Relaxed structures from a DFT study of CHC(O)CC(C)O adsorbed on Mo(321)

They can include metastable forms and reference structures, such as a clean host or a free molecule. Learned potentials proposed many of the starting structures, and made any amorphous part.

A slab (C5HMo66O2), relaxed in rev-vdW-DF2 with the first 30 atoms held:
74
Lattice="9.9571 0 0 -1.9914 11.1768 0 0 0 22.5" pbc="T T F"
Mo 0 0 6
Mo 7.966 1.863 6
Mo 5.974 3.726 6
Mo 3.983 5.588 6
Mo 1.991 7.451 6
Mo 0 9.314 6
Mo 2.987 0.532 6.841
Mo 0.996 2.395 6.841
Mo 8.961 4.258 6.841
Mo 6.97 6.121 6.841
Mo 4.978 7.983 6.841
Mo 2.987 9.846 6.841
Mo 5.974 1.065 7.683
Mo 3.983 2.927 7.683
Mo 1.991 4.79 7.683
Mo 0 6.653 7.683
Mo 7.966 8.516 7.683
Mo 5.974 10.379 7.683
Mo 8.961 1.597 8.525
Mo 6.97 3.46 8.525
Mo 4.978 5.322 8.525
Mo 2.987 7.185 8.525
Mo 0.996 9.048 8.525
Mo -0.996 10.911 8.525
Mo 3.983 0.266 9.366
Mo 1.991 2.129 9.366
Mo 0 3.992 9.366
Mo 7.966 5.854 9.366
Mo 5.974 7.717 9.366
Mo 3.983 9.58 9.366
Mo 6.997 0.799 10.222
Mo 4.999 2.654 10.204
Mo 3.006 4.521 10.195
Mo 1.002 6.391 10.228
Mo -1.001 8.25 10.195
Mo 6.983 10.099 10.207
Mo 0.035 1.291 11.065
Mo 8.006 3.172 11.066
Mo 6.018 5.032 11.066
Mo 4.015 6.916 11.065
Mo 2.016 8.77 11.084
Mo 0.023 10.627 11.095
Mo 3.041 1.859 11.898
Mo 1.041 3.68 11.895
Mo -0.965 5.575 11.921
Mo 6.978 7.446 11.897
Mo 5.012 9.328 11.864
Mo 3.03 11.153 11.9
Mo 7.949 0.532 12.759
Mo 5.993 2.382 12.759
Mo 4.03 4.238 12.751
Mo 2.058 6.022 12.761
Mo 0.025 7.978 12.778
Mo 7.95 9.856 12.807
Mo 8.932 2.967 13.473
Mo 6.97 4.814 13.512
Mo 4.987 6.7 13.471
Mo 2.95 8.501 13.542
Mo 0.946 1.113 13.589
Mo 0.937 10.477 13.565
Mo 3.977 1.606 14.23
Mo 1.974 3.424 14.229
Mo 3.943 10.865 14.218
Mo 0.068 5.346 14.279
Mo 7.828 7.089 14.34
Mo 5.858 9.03 14.322
C 1.406 7.317 14.363
C -0.22 9.134 14.821
C 7.98 10.915 14.93
C 0.253 7.797 15.085
C -1.574 9.588 15.186
H 9.053 0.038 15.47
O -0.524 6.817 15.718
O 7.447 8.698 15.738

A slab (C5HMo66O2), relaxed in rev-vdW-DF2 with the first 30 atoms held:
74
Lattice="9.9571 0 0 -1.9914 11.1768 0 0 0 22.5" pbc="T T F"
Mo 0 0 6
Mo 7.966 1.863 6
Mo 5.974 3.726 6
Mo 3.983 5.588 6
Mo 1.991 7.451 6
Mo 0 9.314 6
Mo 2.987 0.532 6.841
Mo 0.996 2.395 6.841
Mo 8.961 4.258 6.841
Mo 6.97 6.121 6.841
Mo 4.978 7.983 6.841
Mo 2.987 9.846 6.841
Mo 5.974 1.065 7.683
Mo 3.983 2.927 7.683
Mo 1.991 4.79 7.683
Mo 0 6.653 7.683
Mo 7.966 8.516 7.683
Mo 5.974 10.379 7.683
Mo 8.961 1.597 8.525
Mo 6.97 3.46 8.525
Mo 4.978 5.322 8.525
Mo 2.987 7.185 8.525
Mo 0.996 9.048 8.525
Mo -0.996 10.911 8.525
Mo 3.983 0.266 9.366
Mo 1.991 2.129 9.366
Mo 0 3.992 9.366
Mo 7.966 5.854 9.366
Mo 5.974 7.717 9.366
Mo 3.983 9.58 9.366
Mo 6.972 0.785 10.189
Mo 4.994 2.663 10.228
Mo 3.006 4.516 10.213
Mo 1.012 6.388 10.203
Mo -0.978 8.246 10.197
Mo 6.972 10.106 10.19
Mo 0.036 1.311 11.08
Mo 7.996 3.168 11.066
Mo 6.018 5.038 11.067
Mo 4.029 6.895 11.072
Mo 2.028 8.78 11.077
Mo 0.043 10.627 11.092
Mo 5.021 0.008 11.879
Mo 3.028 1.811 11.914
Mo 1.048 3.696 11.913
Mo -0.946 5.581 11.881
Mo 7.003 7.43 11.906
Mo 4.986 9.306 11.891
Mo 7.959 0.527 12.741
Mo 7.97 9.802 12.692
Mo 5.969 2.394 12.765
Mo 3.984 4.239 12.778
Mo 2.034 6.104 12.754
Mo 0.064 7.971 12.771
Mo 6.925 4.834 13.497
Mo 4.992 6.678 13.498
Mo 3.051 8.553 13.487
Mo 0.909 1.052 13.6
Mo 8.903 3.074 13.557
Mo 0.98 10.3 13.611
Mo 3.953 1.542 14.21
Mo 2.001 3.447 14.224
Mo 0.016 5.32 14.221
Mo 8.05 7.192 14.266
Mo 5.972 9.069 14.324
Mo 3.929 10.881 14.326
C 8.771 1.388 14.579
C -0.197 8.823 14.892
C 8.011 10.648 14.856
C 8.691 0.1 15.117
C -1.51 9.366 15.259
H 0.292 8.27 15.713
O 5.599 10.703 15.723
O 7.531 8.51 15.851
